Relaxed surfaces of Y2Rh3Ru2B4 (Fmmm)

Miller indices refer to the conventional cell with roughly a = 5.4 Å, b = 9.7 Å, c = 11.3 Å. A slab's termination, or an adsorbate's site, needn't be the most stable one. Unless it was free, the lattice is the bulk crystal's, which may come from another functional.

A (010) slab with N added as an adsorbate (B16NRh12Ru8Y8), relaxed in RPBE with the first 25 atoms held:
45
Lattice="5.5406 0 0 0 11.4926 0 0 0 24.9529" pbc="T T F"
Rh 0 0 6.383
Y 2.77 1.665 6.707
Y 2.77 9.827 6.707
B 0 1.491 7.851
B 0 10.002 7.851
B 2.77 4.288 8.247
B 2.77 7.205 8.247
Rh 1.398 0 8.78
Rh 4.143 0 8.78
Ru 1.354 2.889 8.766
Ru 4.187 2.889 8.766
Ru 1.354 8.604 8.766
Ru 4.187 8.604 8.766
Rh 1.391 5.746 8.911
Rh 4.149 5.746 8.911
B 2.77 1.593 9.666
B 0 4.189 9.707
B 0 7.304 9.707
B 2.77 9.9 9.666
Rh 2.77 0 11.162
Y 0 1.675 11.242
Y 2.77 4.071 11.211
Y 2.77 7.421 11.211
Y 0 9.817 11.242
Rh 0 5.746 11.291
B 2.785 1.557 12.753
B 5.526 4.161 12.791
B 5.526 7.332 12.791
B 2.785 9.935 12.753
Rh 1.38 0 13.543
Rh 4.176 0 13.538
Ru 1.407 2.854 13.644
Rh 4.144 5.746 13.61
Ru 1.407 8.639 13.644
Ru 4.132 2.868 13.688
Rh 1.345 5.746 13.692
Ru 4.132 8.625 13.688
B 0.004 1.47 14.21
B 0.004 10.023 14.21
B 2.748 4.255 14.549
B 2.748 7.237 14.549
Y 0.158 4.115 15.931
Y 0.158 7.378 15.931
Rh 2.949 5.746 15.998
N 4.623 5.746 16.943

A (010) slab with N added as an adsorbate (B16NRh12Ru8Y8), relaxed in RPBE with the first 25 atoms held:
45
Lattice="5.5406 0 0 0 11.4926 0 0 0 24.9529" pbc="T T F"
Rh 0 0 6.383
Y 2.77 1.665 6.707
Y 2.77 9.827 6.707
B 0 1.491 7.851
B 0 10.002 7.851
B 2.77 4.288 8.247
B 2.77 7.205 8.247
Rh 1.398 0 8.78
Rh 4.143 0 8.78
Ru 1.354 2.889 8.766
Ru 4.187 2.889 8.766
Ru 1.354 8.604 8.766
Ru 4.187 8.604 8.766
Rh 1.391 5.746 8.911
Rh 4.149 5.746 8.911
B 2.77 1.593 9.666
B 0 4.189 9.707
B 0 7.304 9.707
B 2.77 9.9 9.666
Rh 2.77 0 11.162
Y 0 1.675 11.242
Y 2.77 4.071 11.211
Y 2.77 7.421 11.211
Y 0 9.817 11.242
Rh 0 5.746 11.291
B 2.77 1.556 12.743
B 2.77 9.937 12.743
B 0 4.129 12.827
B 0 7.364 12.827
Rh 1.387 0 13.437
Rh 4.153 0 13.437
Ru 1.398 2.821 13.733
Ru 4.143 2.821 13.733
Rh 1.37 5.746 13.686
Rh 4.171 5.746 13.686
Ru 1.398 8.672 13.733
Ru 4.143 8.672 13.733
B 0 1.358 14.549
B 0 10.134 14.549
B 2.77 4.231 14.572
B 2.77 7.262 14.572
N 0 0 15.107
Y 0 4.098 15.768
Y 0 7.394 15.768
Rh 2.77 5.746 16.057
